Relaxed point defects in NbMoSi (P-62m)

Each is one defect in a periodic cell, named by the atoms that it adds and removes. Nearby atoms may have rearranged, and its site needn't be the most stable one. Unless it was free, the lattice is the bulk crystal's, which may come from another functional.

One Nb vacancy (Mo18Nb17Si18), relaxed in r2SCAN:
53
Lattice="3.459 -5.9911 6.6733 -6.918 0 6.6733 -3.459 -5.9911 -6.6733" pbc="T T T"
Si -3.467 -5.967 -5.012
Nb -2.034 -8.386 -1.668
Nb -6.233 -5.991 -1.687
Si -3.443 -5.985 -1.674
Nb -2.031 -3.587 -1.7
Mo -4.358 -4.43 -0.058
Mo -0.879 -10.419 -0.017
Si -3.447 -9.966 0.005
Si -6.89 -7.966 0.048
Mo -4.344 -7.495 0.04
Mo -8.566 -5.997 0.014
Mo -1.688 -5.976 0.032
Mo -0.867 -1.555 -0.008
Mo -6.264 -5.948 1.628
Nb -2.025 -3.552 1.647
Nb -5.491 -2.411 1.629
Nb -5.499 -9.581 1.68
Nb -2.087 -8.333 1.662
Nb 0.685 -5.985 1.68
Si -3.585 -5.782 1.793
Mo -0.885 -10.415 3.334
Si -3.443 -9.965 3.332
Si -6.904 -7.956 3.295
Si 0.01 -7.975 3.331
Mo -4.357 -7.504 3.33
Mo -8.571 -5.973 3.312
Mo -1.678 -5.961 3.331
Si -6.848 -4.016 3.302
Si 0.014 -3.98 3.34
Si -3.454 -2.015 3.325
Mo -0.889 -1.537 3.335
Si -3.56 -5.781 4.892
Nb -5.513 -9.546 4.996
Nb -2.089 -8.329 4.988
Nb -6.283 -6.004 5.002
Nb 0.678 -5.98 4.998
Nb -2.024 -3.516 5.023
Nb -5.483 -2.431 5.026
Si -3.438 -9.978 6.648
Si 0.012 -7.993 6.632
Mo -4.316 -7.518 6.639
Mo -1.678 -5.992 6.641
Si -6.9 -7.97 6.687
Mo -4.34 -4.414 6.749
Si -6.897 -4.003 6.681
Nb -5.491 -9.562 8.339
Si -3.439 -5.999 8.348
Nb 0.672 -5.992 8.334
Nb -5.541 -2.393 8.349
Mo -4.32 -7.554 10.007
Mo -1.65 -5.993 10.01
Mo -4.334 -4.429 10.01
Si -3.443 -5.989 11.67

One Mo vacancy (Mo17Nb18Si18), relaxed in r2SCAN:
53
Lattice="3.459 -5.9911 6.6733 -6.918 0 6.6733 -3.459 -5.9911 -6.6733" pbc="T T T"
Si -3.232 -5.991 -5.112
Nb -2.075 -8.406 -1.651
Nb -6.279 -5.991 -1.7
Si -3.485 -5.991 -1.657
Nb -2.075 -3.577 -1.651
Mo -0.872 -10.44 0.001
Si -6.944 -7.962 -0.005
Si -0.002 -7.985 0.001
Mo -4.373 -7.539 0.006
Mo -1.677 -5.991 0.006
Mo -4.373 -4.443 0.006
Si -6.944 -4.02 -0.005
Si -0.002 -3.997 0.001
Mo -0.872 -1.542 0.001
Nb -5.539 -9.568 1.65
Nb -5.539 -2.415 1.65
Nb -2.061 -8.411 1.666
Nb -6.278 -5.991 1.692
Si -3.47 -5.991 1.669
Nb 0.665 -5.991 1.682
Nb -2.061 -3.571 1.666
Mo -0.896 -10.459 3.308
Si -3.463 -9.996 3.304
Mo -4.374 -7.539 3.339
Mo -1.67 -5.991 3.329
Mo -4.374 -4.444 3.339
Si -3.463 -1.987 3.304
Mo -0.896 -1.523 3.308
Si -6.934 -7.992 3.353
Si -0.002 -7.992 3.355
Mo -8.579 -5.991 3.419
Si -6.934 -3.991 3.353
Si -0.002 -3.99 3.355
Nb -5.517 -9.54 4.989
Nb -2.075 -8.425 5.005
Nb -6.236 -5.991 5.017
Si -3.447 -5.991 5.005
Nb 0.734 -5.991 5.005
Nb -2.075 -3.557 5.005
Nb -5.517 -2.442 4.989
Si 0.003 -7.984 6.673
Mo -4.354 -7.549 6.671
Mo -1.664 -5.991 6.67
Mo -4.354 -4.434 6.671
Si 0.003 -3.998 6.673
Si -3.468 -5.991 8.333
Nb 0.747 -5.991 8.327
Nb -5.52 -9.513 8.359
Nb -5.52 -2.47 8.359
Mo -1.662 -5.991 9.942
Mo -4.343 -7.522 10.037
Mo -4.343 -4.461 10.037
Si -3.245 -5.991 11.788

One Si vacancy (Mo18Nb18Si17), relaxed in r2SCAN:
53
Lattice="3.459 -5.9911 6.6733 -6.918 0 6.6733 -3.459 -5.9911 -6.6733" pbc="T T T"
Si -3.475 -5.961 -5.019
Nb -2.166 -8.444 -1.679
Nb -6.232 -6.006 -1.667
Nb -2.066 -3.571 -1.664
Si -3.423 -5.987 -1.65
Mo -0.859 -10.316 0.002
Mo -4.358 -7.541 0.001
Mo -1.586 -6.08 0.002
Mo -8.585 -5.995 0.001
Mo -4.335 -4.442 0.003
Si -6.895 -4.006 0
Si -0.002 -3.968 0
Si -3.459 -1.997 0.005
Mo -0.904 -1.533 0.003
Nb -5.549 -9.557 1.668
Nb -2.168 -8.439 1.681
Nb -6.244 -6.018 1.668
Si -3.425 -5.992 1.654
Nb 0.693 -5.885 1.681
Nb -2.053 -3.585 1.669
Nb -5.537 -2.42 1.669
Si -3.455 -10.001 3.339
Si 0 -7.988 3.295
Mo -4.357 -7.551 3.327
Mo -8.577 -5.989 3.327
Mo -4.351 -4.453 3.338
Si -6.907 -3.983 3.339
Si -0.015 -3.99 3.339
Si -3.459 -1.997 3.332
Mo -0.886 -1.542 3.338
Mo -0.889 -10.422 3.352
Si -6.918 -7.988 3.391
Mo -1.663 -6.001 3.352
Nb -5.44 -9.636 4.994
Nb -2.059 -8.407 5.009
Si -3.473 -6.025 5.023
Nb 0.667 -5.995 5.009
Nb -6.23 -5.885 4.994
Nb -2.085 -3.582 5.006
Nb -5.519 -2.394 5.006
Mo -4.473 -7.569 6.675
Mo -1.679 -6.007 6.677
Mo -4.352 -4.437 6.675
Si -0.022 -4.009 6.673
Si -3.459 -1.997 6.669
Si -3.477 -6.02 8.328
Nb 0.672 -5.977 8.342
Nb -5.502 -2.398 8.341
Nb -5.443 -9.64 8.355
Mo -4.365 -7.541 10.025
Mo -1.681 -5.987 10.012
Mo -4.361 -4.433 10
Si -3.481 -5.962 11.697
